Relaxed structures from a DFT study of Sc substituting for Al at the coincidence interface of Al3Sc(111) with Ti(0001)

They can include metastable forms and reference structures, such as a clean host or a free molecule. Learned potentials proposed many of the starting structures, and made any amorphous part.

A periodic cell (Al53Sc19Ti48), relaxed in r2SCAN with the first 24 atoms held:
120
Lattice="8.6688 5.0049 0 -8.6688 5.0049 0 -2.8896 1.6683 23.6332" pbc="T T T"
Ti -2.883 1.686 19.965
Ti -1.45 4.169 19.965
Ti -8.686 6.691 19.965
Ti -5.773 6.691 19.965
Ti -2.906 6.691 19.965
Ti 0.006 6.691 19.965
Ti 2.873 6.691 19.965
Ti -4.34 9.174 19.965
Ti 1.44 9.174 19.965
Ti -4.34 4.182 20.167
Ti 1.44 4.182 20.167
Ti -1.45 9.187 20.167
Al -2.848 3.321 22.355
Al -0.052 3.321 22.355
Al -10.119 5.904 22.355
Al -4.34 5.904 22.355
Al 1.44 5.904 22.355
Al -5.738 8.326 22.355
Al -2.941 8.326 22.355
Al 0.041 8.326 22.355
Al 2.838 8.326 22.355
Sc -7.229 5.851 22.47
Sc -1.45 5.851 22.47
Sc 4.329 5.851 22.47
Sc -1.451 2.513 1.141
Al 1.442 2.488 1.112
Al -8.656 5.027 1.117
Al -5.799 5.024 1.118
Al -2.877 5.026 1.116
Al -0.024 5.027 1.111
Al 2.906 5.027 1.113
Al 5.76 5.026 1.117
Sc -4.335 7.517 1.139
Al -1.448 7.498 1.115
Sc 1.44 7.52 1.142
Al 4.33 7.497 1.116
Al -1.449 0.848 3.504
Al -5.784 3.349 3.504
Al -2.891 3.346 3.507
Al -0.011 3.345 3.495
Al 2.903 3.338 3.488
Sc 4.331 5.849 3.483
Sc -7.227 5.851 3.483
Al -4.336 5.851 3.504
Sc -1.45 5.852 3.472
Al 1.441 5.859 3.495
Al -2.892 8.351 3.506
Al 0 8.352 3.506
Sc 1.49 4.156 5.822
Al 0.016 6.691 5.85
Al -2.889 1.681 5.855
Al -0.003 1.69 5.864
Al -7.225 4.182 5.856
Sc -4.346 4.173 5.888
Al -1.443 4.165 5.851
Al 4.349 4.173 5.861
Al -5.764 6.676 5.861
Al -2.878 6.676 5.874
Al 2.881 6.681 5.864
Sc -1.442 9.202 5.888
Sc -1.482 2.457 8.241
Al 1.45 2.507 8.24
Al 2.899 5.018 8.24
Sc -4.334 7.519 8.229
Sc 1.476 7.58 8.242
Al -4.339 2.537 8.268
Al -5.756 5.026 8.261
Al -2.929 4.991 8.279
Sc 0 5.018 8.269
Al 5.781 4.992 8.261
Al -1.444 7.567 8.28
Al -0.02 10.014 8.267
Sc -7.236 5.838 10.56
Sc -1.486 5.874 10.589
Sc 4.338 5.866 10.559
Al -5.732 3.378 10.683
Al -2.925 3.378 10.674
Al 0.025 3.374 10.684
Al 2.825 3.384 10.658
Al -4.351 5.801 10.668
Al 1.434 5.815 10.684
Al 7.22 5.793 10.685
Al -2.855 8.39 10.668
Al -0.044 8.366 10.673
Ti -1.451 2.505 12.876
Ti -4.34 7.52 12.863
Ti 1.449 7.526 12.874
Ti -4.333 2.521 13.074
Ti -8.674 5.01 13.077
Ti -5.771 5.015 13.065
Ti -2.907 5.002 13.057
Ti 0.003 5.013 13.093
Ti 2.871 5.014 13.051
Ti -7.232 7.535 13.05
Ti -1.442 7.541 13.055
Ti -2.886 10.011 13.068
Ti -2.868 1.692 15.288
Ti -1.459 4.153 15.285
Ti -8.692 6.708 15.285
Ti -5.762 6.701 15.277
Ti -2.915 6.701 15.269
Ti 0.017 6.713 15.284
Ti 2.859 6.695 15.285
Ti -4.339 9.162 15.278
Ti 1.448 9.161 15.288
Ti -4.339 4.187 15.389
Ti 1.446 4.183 15.383
Ti -1.451 9.191 15.389
Ti -1.45 2.512 17.643
Ti -4.338 7.516 17.638
Ti 1.44 7.516 17.643
Ti -2.919 5.002 17.749
Ti 2.861 5 17.749
Ti -7.228 7.548 17.749
Ti -1.451 7.547 17.749
Ti -4.34 2.544 17.75
Ti -5.759 5.002 17.752
Ti 0.023 4.999 17.756
Ti -2.87 10.005 17.753
Ti -0.03 10.005 17.75

A periodic cell (Al53Sc19Ti48), relaxed in r2SCAN with the first 24 atoms held:
120
Lattice="8.6688 5.0049 0 -8.6688 5.0049 0 -2.8896 1.6683 23.6332" pbc="T T T"
Ti -2.883 1.686 19.965
Ti -1.45 4.169 19.965
Ti -8.686 6.691 19.965
Ti -5.773 6.691 19.965
Ti -2.906 6.691 19.965
Ti 0.006 6.691 19.965
Ti 2.873 6.691 19.965
Ti -4.34 9.174 19.965
Ti 1.44 9.174 19.965
Ti -4.34 4.182 20.167
Ti 1.44 4.182 20.167
Ti -1.45 9.187 20.167
Al -2.848 3.321 22.355
Al -0.052 3.321 22.355
Al -10.119 5.904 22.355
Al -4.34 5.904 22.355
Al 1.44 5.904 22.355
Al -5.738 8.326 22.355
Al -2.941 8.326 22.355
Al 0.041 8.326 22.355
Al 2.838 8.326 22.355
Sc -7.229 5.851 22.47
Sc -1.45 5.851 22.47
Sc 4.329 5.851 22.47
Sc -1.452 2.514 1.141
Al 1.437 2.493 1.114
Al -8.66 5.027 1.116
Al -5.804 5.029 1.115
Al -2.881 5.027 1.116
Al -0.026 5.029 1.114
Al 2.899 5.028 1.115
Al 5.755 5.028 1.115
Sc -4.343 7.52 1.142
Al -1.452 7.499 1.114
Sc 1.438 7.52 1.141
Al 4.327 7.498 1.115
Al -1.456 0.851 3.501
Al -2.896 3.348 3.503
Al -0.013 3.35 3.503
Al 2.883 3.349 3.503
Al -5.79 3.352 3.502
Sc -7.235 5.854 3.478
Al -4.343 5.856 3.501
Sc -1.453 5.853 3.474
Al 1.435 5.858 3.503
Sc 4.323 5.854 3.478
Al -2.9 8.355 3.501
Al -0.005 8.354 3.503
Al 4.322 4.187 5.85
Al -5.791 6.691 5.85
Al -2.897 6.688 5.839
Al -2.9 1.687 5.852
Al -0.014 1.684 5.856
Al -7.236 4.186 5.852
Sc -4.345 4.19 5.88
Al -1.457 4.182 5.851
Sc 1.431 4.189 5.87
Al -0.008 6.693 5.852
Al 2.878 6.692 5.856
Sc -1.458 9.191 5.88
Al -4.345 2.544 8.23
Sc -1.466 2.508 8.212
Al 1.43 2.526 8.249
Al -5.768 5.022 8.25
Al -2.904 5.006 8.246
Al 0.014 5.006 8.238
Al 2.874 5.022 8.247
Sc -4.318 7.509 8.18
Al -1.443 7.538 8.248
Sc 1.44 7.541 8.213
Al -0.03 10.016 8.229
Al 5.781 5.001 8.251
Sc -7.278 5.804 10.535
Sc -1.423 5.838 10.529
Sc 4.347 5.921 10.535
Al -5.736 3.396 10.641
Al -2.929 3.393 10.645
Al 7.204 5.788 10.64
Al -0.06 8.364 10.646
Al 0.006 3.335 10.652
Sc 2.882 3.354 10.725
Al -4.305 5.802 10.675
Al 1.456 5.849 10.651
Al -2.833 8.351 10.676
Ti -1.48 2.479 12.862
Ti 1.454 7.561 12.863
Ti -4.331 2.564 13.03
Ti 0.08 4.967 13.009
Ti -5.77 5.065 13.028
Ti -4.269 7.478 12.967
Ti -2.931 9.985 13.028
Ti -0.043 9.991 13.03
Ti -2.846 4.997 13.065
Ti -7.216 7.516 13.15
Ti -1.409 7.489 13.065
Ti 2.894 5.006 13.151
Ti -2.886 1.684 15.257
Ti -1.411 4.136 15.256
Ti -7.227 4.172 15.256
Ti -8.713 6.667 15.285
Ti -5.743 6.684 15.331
Ti -2.872 6.672 15.32
Ti 0.053 6.675 15.257
Ti 2.882 6.729 15.285
Ti -4.316 9.152 15.331
Ti -4.326 4.188 15.358
Ti 1.444 4.182 15.426
Ti -1.446 9.177 15.358
Ti -1.448 2.51 17.637
Ti 1.442 7.515 17.637
Ti -4.336 2.537 17.744
Ti -5.755 4.99 17.742
Ti -2.917 4.991 17.749
Ti 0.013 5.004 17.748
Ti -4.333 7.513 17.666
Ti -1.441 7.55 17.75
Ti -2.858 10.006 17.743
Ti -0.023 10.004 17.743
Ti 2.862 5.002 17.762
Ti -7.23 7.545 17.763

A slab (Al53Sc19Ti48, net moment 14.5 μB), relaxed in r2SCAN with the first 24 atoms held:
120
Lattice="8.6688 5.0049 0 -8.6688 5.0049 0 0 0 34.34" pbc="T T F"
Ti -2.883 1.686 13.433
Ti -0.016 1.686 13.433
Ti 2.897 1.686 13.433
Ti -1.449 4.169 13.433
Ti 4.33 4.169 13.433
Ti -2.906 6.691 13.433
Ti 0.007 6.691 13.433
Ti 2.873 6.691 13.433
Ti 1.44 9.174 13.433
Ti -4.339 4.182 13.634
Ti 1.44 4.182 13.634
Ti 7.22 4.182 13.634
Al -1.449 0.899 15.823
Al -2.848 3.321 15.823
Al -0.051 3.321 15.823
Al 2.932 3.321 15.823
Al 5.728 3.321 15.823
Al -4.339 5.904 15.823
Al 1.44 5.904 15.823
Al 0.042 8.326 15.823
Al 2.839 8.326 15.823
Sc 1.44 0.845 15.938
Sc -1.449 5.85 15.938
Sc 4.33 5.85 15.938
Ti -0.008 0.007 6.525
Ti -4.338 2.518 6.524
Ti -1.449 2.512 6.497
Ti 1.441 2.518 6.524
Ti 4.33 2.512 6.497
Ti -5.779 5.012 6.525
Ti -2.898 5.012 6.525
Ti 0 5.012 6.526
Ti 2.881 5.012 6.525
Ti 5.779 5.012 6.525
Ti -1.449 7.523 6.524
Ti 1.441 7.517 6.497
Ti -2.892 1.68 8.726
Ti -0.006 1.68 8.725
Ti 2.887 1.68 8.726
Ti -7.228 4.178 8.726
Ti -1.449 4.178 8.726
Ti 4.33 4.178 8.726
Ti -2.895 6.685 8.725
Ti -0.003 6.685 8.726
Ti 2.884 6.685 8.725
Ti -4.339 4.182 8.771
Ti 1.441 4.182 8.771
Ti 7.22 4.182 8.771
Ti -1.448 2.512 11.129
Ti 4.331 2.512 11.129
Ti 1.441 7.517 11.129
Ti -4.338 2.548 11.215
Ti 1.441 2.548 11.216
Ti -5.752 4.996 11.216
Ti -2.924 4.996 11.215
Ti 0.027 4.997 11.216
Ti 2.855 4.996 11.216
Ti 5.807 4.997 11.216
Ti 8.634 4.996 11.215
Ti -1.448 7.553 11.215
Al -2.878 1.692 18.222
Al -0.022 1.692 18.222
Al 2.901 1.692 18.222
Sc -4.339 4.184 18.247
Al -1.45 4.162 18.222
Al 4.329 4.162 18.221
Sc 7.22 4.183 18.247
Al -2.911 6.696 18.224
Al 0.012 6.697 18.223
Al 2.867 6.696 18.222
Al 1.439 9.167 18.222
Sc 1.439 4.184 18.254
Al -0.008 0.013 20.614
Al -4.338 2.523 20.614
Sc -1.449 2.521 20.591
Al 1.438 2.523 20.618
Sc 4.326 2.52 20.588
Al -5.781 5.019 20.613
Al -2.896 5.021 20.619
Al -0.005 5.02 20.627
Al 2.879 5.02 20.62
Al 5.776 5.019 20.612
Al -1.451 7.525 20.618
Sc 1.438 7.521 20.592
Al -1.45 0.85 22.968
Sc 1.438 0.848 22.974
Al -5.783 3.355 22.967
Al -2.891 3.359 22.976
Al -0.004 3.36 22.99
Al 2.878 3.359 22.981
Al 5.771 3.358 22.969
Al -4.343 5.858 22.97
Sc -1.456 5.862 22.999
Al 1.435 5.854 22.992
Sc 4.331 5.862 22.974
Al -0.007 8.354 22.977
Sc -4.348 4.193 25.299
Sc 7.212 4.197 25.298
Al 0.012 1.674 25.356
Al 2.859 1.668 25.369
Al -7.233 4.212 25.355
Al -1.446 4.237 25.428
Sc 1.443 4.188 25.352
Al 4.333 4.224 25.369
Al -2.886 6.686 25.374
Al -0.043 6.666 25.43
Al 2.908 6.684 25.359
Al 5.755 6.685 25.356
Sc -1.467 2.487 27.663
Sc 4.325 2.527 27.667
Sc 1.466 7.563 27.664
Al 0.018 0.016 27.794
Al 1.424 2.393 27.787
Al -4.324 2.508 27.796
Al -2.931 4.996 27.828
Al 5.748 5.016 27.808
Al -5.789 5.052 27.809
Al 2.99 5.107 27.79
Al -1.446 7.577 27.829
Sc 0.016 5.016 28.152

A slab (Al53Sc19Ti48, net moment 13.1 μB), relaxed in r2SCAN with the first 24 atoms held:
120
Lattice="8.6688 5.0049 0 -8.6688 5.0049 0 0 0 34.34" pbc="T T F"
Ti -2.883 1.686 13.433
Ti -0.016 1.686 13.433
Ti 2.897 1.686 13.433
Ti -1.449 4.169 13.433
Ti 4.33 4.169 13.433
Ti -2.906 6.691 13.433
Ti 0.007 6.691 13.433
Ti 2.873 6.691 13.433
Ti 1.44 9.174 13.433
Ti -4.339 4.182 13.634
Ti 1.44 4.182 13.634
Ti 7.22 4.182 13.634
Al -1.449 0.899 15.823
Al -2.848 3.321 15.823
Al -0.051 3.321 15.823
Al 2.932 3.321 15.823
Al 5.728 3.321 15.823
Al -4.339 5.904 15.823
Al 1.44 5.904 15.823
Al 0.042 8.326 15.823
Al 2.839 8.326 15.823
Sc 1.44 0.845 15.938
Sc -1.449 5.85 15.938
Sc 4.33 5.85 15.938
Ti -0.008 0.007 6.525
Ti -4.338 2.518 6.524
Ti -1.449 2.512 6.497
Ti 1.441 2.518 6.524
Ti 4.331 2.512 6.497
Ti -5.779 5.012 6.525
Ti -2.898 5.012 6.525
Ti 0 5.012 6.526
Ti 2.882 5.012 6.525
Ti 5.779 5.012 6.525
Ti -1.449 7.523 6.524
Ti 1.441 7.517 6.497
Ti -2.892 1.681 8.725
Ti -0.006 1.68 8.725
Ti 2.887 1.681 8.726
Ti -7.228 4.178 8.726
Ti -1.449 4.178 8.726
Ti 4.33 4.178 8.726
Ti -2.895 6.685 8.725
Ti -0.002 6.686 8.726
Ti 2.884 6.685 8.725
Ti -4.339 4.182 8.771
Ti 1.44 4.182 8.771
Ti 7.22 4.182 8.771
Ti -1.449 2.512 11.129
Ti 4.331 2.512 11.129
Ti 1.441 7.517 11.129
Ti -4.338 2.548 11.215
Ti 1.441 2.549 11.215
Ti -5.752 4.996 11.216
Ti -2.924 4.996 11.215
Ti 0.027 4.997 11.216
Ti 2.855 4.996 11.215
Ti 5.807 4.997 11.216
Ti 8.634 4.996 11.215
Ti -1.448 7.553 11.215
Al -2.878 1.691 18.222
Al -0.02 1.69 18.223
Al 2.902 1.692 18.223
Sc -4.34 4.183 18.25
Al -1.45 4.159 18.219
Sc 1.442 4.182 18.247
Al 4.33 4.162 18.223
Sc 7.219 4.184 18.25
Al -2.912 6.697 18.224
Al 0.014 6.698 18.22
Al 2.87 6.695 18.223
Al 1.44 9.167 18.221
Al -0.006 0.016 20.614
Al -4.341 2.517 20.613
Sc -1.451 2.516 20.59
Al 1.44 2.521 20.619
Sc 4.324 2.52 20.592
Al -5.781 5.021 20.622
Al -2.903 5.02 20.616
Al 0.003 5.015 20.604
Al 2.882 5.019 20.62
Al 5.774 5.015 20.622
Al -1.455 7.53 20.615
Sc 1.439 7.524 20.589
Sc -1.421 5.84 22.943
Sc 1.433 0.85 22.986
Al -1.453 0.85 22.97
Al 0.006 3.349 22.979
Al 5.769 3.344 23.003
Al -5.784 3.357 22.968
Al -2.899 3.361 22.972
Al 2.885 3.352 22.999
Al 1.449 5.848 22.98
Al -4.336 5.864 23.006
Sc 4.328 5.864 22.987
Al -0.012 8.358 22.973
Sc -4.376 4.132 25.321
Al -1.456 4.171 25.336
Sc 7.251 4.247 25.322
Al 0.008 6.707 25.337
Al 0.024 1.691 25.38
Al 2.848 1.679 25.432
Al -7.234 4.227 25.373
Sc 1.422 4.197 25.352
Al 4.317 4.223 25.431
Al 2.895 6.66 25.383
Al 5.736 6.672 25.379
Sc -2.865 6.674 25.523
Sc -1.475 2.517 27.663
Sc 1.432 7.554 27.66
Al 0.011 0.041 27.837
Al 5.723 5.032 27.839
Al -5.815 5.064 27.844
Al -0.106 5.082 27.824
Al 4.319 7.504 27.839
Al 1.378 2.483 27.858
Sc 4.25 2.569 27.861
Al -2.92 4.978 27.923
Al 2.89 5.1 27.858
Al -1.422 7.573 27.92

A slab (Al53Sc19Ti48, net moment 11.6 μB), relaxed in r2SCAN with the first 24 atoms held:
120
Lattice="8.6688 5.0049 0 -8.6688 5.0049 0 0 0 34.34" pbc="T T F"
Ti -2.883 1.686 13.433
Ti -0.016 1.686 13.433
Ti 2.897 1.686 13.433
Ti -1.449 4.169 13.433
Ti 4.33 4.169 13.433
Ti -2.906 6.691 13.433
Ti 0.007 6.691 13.433
Ti 2.873 6.691 13.433
Ti 1.44 9.174 13.433
Ti -4.339 4.182 13.634
Ti 1.44 4.182 13.634
Ti 7.22 4.182 13.634
Al -1.449 0.899 15.823
Al -2.848 3.321 15.823
Al -0.051 3.321 15.823
Al 2.932 3.321 15.823
Al 5.728 3.321 15.823
Al -4.339 5.904 15.823
Al 1.44 5.904 15.823
Al 0.042 8.326 15.823
Al 2.839 8.326 15.823
Sc 1.44 0.845 15.938
Sc -1.449 5.85 15.938
Sc 4.33 5.85 15.938
Ti -0.008 0.007 6.525
Ti -4.338 2.518 6.524
Ti -1.449 2.512 6.497
Ti 1.441 2.518 6.524
Ti 4.33 2.512 6.497
Ti -5.779 5.012 6.525
Ti -2.898 5.012 6.525
Ti 0 5.012 6.526
Ti 2.881 5.012 6.525
Ti 5.779 5.012 6.525
Ti -1.449 7.523 6.524
Ti 1.441 7.517 6.497
Ti -2.892 1.68 8.726
Ti -0.006 1.68 8.725
Ti 2.887 1.68 8.726
Ti -7.228 4.178 8.726
Ti -1.449 4.178 8.726
Ti 4.33 4.178 8.726
Ti -2.895 6.685 8.725
Ti -0.003 6.685 8.726
Ti 2.884 6.685 8.725
Ti -4.339 4.182 8.771
Ti 1.441 4.182 8.771
Ti 7.22 4.182 8.771
Ti -1.448 2.512 11.129
Ti 4.331 2.512 11.129
Ti 1.441 7.517 11.129
Ti -4.338 2.548 11.215
Ti 1.441 2.548 11.216
Ti -5.752 4.996 11.216
Ti -2.924 4.996 11.215
Ti 0.027 4.997 11.216
Ti 2.855 4.996 11.216
Ti 5.807 4.997 11.216
Ti 8.634 4.996 11.215
Ti -1.448 7.553 11.215
Al -2.878 1.692 18.222
Al -0.022 1.692 18.222
Al 2.901 1.692 18.222
Sc -4.339 4.184 18.247
Al -1.45 4.162 18.222
Al 4.329 4.162 18.221
Sc 7.22 4.183 18.247
Al -2.911 6.696 18.224
Al 0.012 6.697 18.223
Al 2.867 6.696 18.222
Al 1.439 9.167 18.222
Sc 1.439 4.184 18.254
Al -0.008 0.013 20.614
Al -4.338 2.523 20.614
Sc -1.449 2.521 20.591
Al 1.438 2.523 20.618
Sc 4.326 2.52 20.588
Al -5.781 5.019 20.613
Al -2.896 5.021 20.619
Al -0.005 5.02 20.627
Al 2.879 5.02 20.62
Al 5.776 5.019 20.612
Al -1.451 7.525 20.618
Sc 1.438 7.521 20.592
Al -1.45 0.85 22.968
Sc 1.438 0.848 22.974
Al -5.783 3.355 22.967
Al -2.891 3.359 22.976
Al -0.004 3.36 22.99
Al 2.878 3.359 22.981
Al 5.771 3.358 22.969
Al -4.343 5.858 22.97
Sc -1.456 5.862 22.999
Al 1.435 5.854 22.992
Sc 4.331 5.862 22.974
Al -0.007 8.354 22.977
Sc -4.348 4.193 25.299
Sc 7.212 4.197 25.298
Al 0.012 1.674 25.356
Al 2.859 1.668 25.369
Al -7.233 4.212 25.355
Al -1.446 4.237 25.428
Sc 1.443 4.188 25.352
Al 4.333 4.224 25.369
Al -2.886 6.686 25.374
Al -0.043 6.666 25.43
Al 2.908 6.684 25.359
Al 5.755 6.685 25.356
Sc -1.467 2.487 27.663
Sc 4.325 2.527 27.667
Sc 1.466 7.563 27.664
Al 0.018 0.016 27.794
Al 1.424 2.393 27.787
Al -4.324 2.508 27.796
Al -2.931 4.996 27.828
Al 5.748 5.016 27.808
Al -5.789 5.052 27.809
Al 2.99 5.107 27.79
Al -1.446 7.577 27.829
Sc 0.016 5.016 28.152
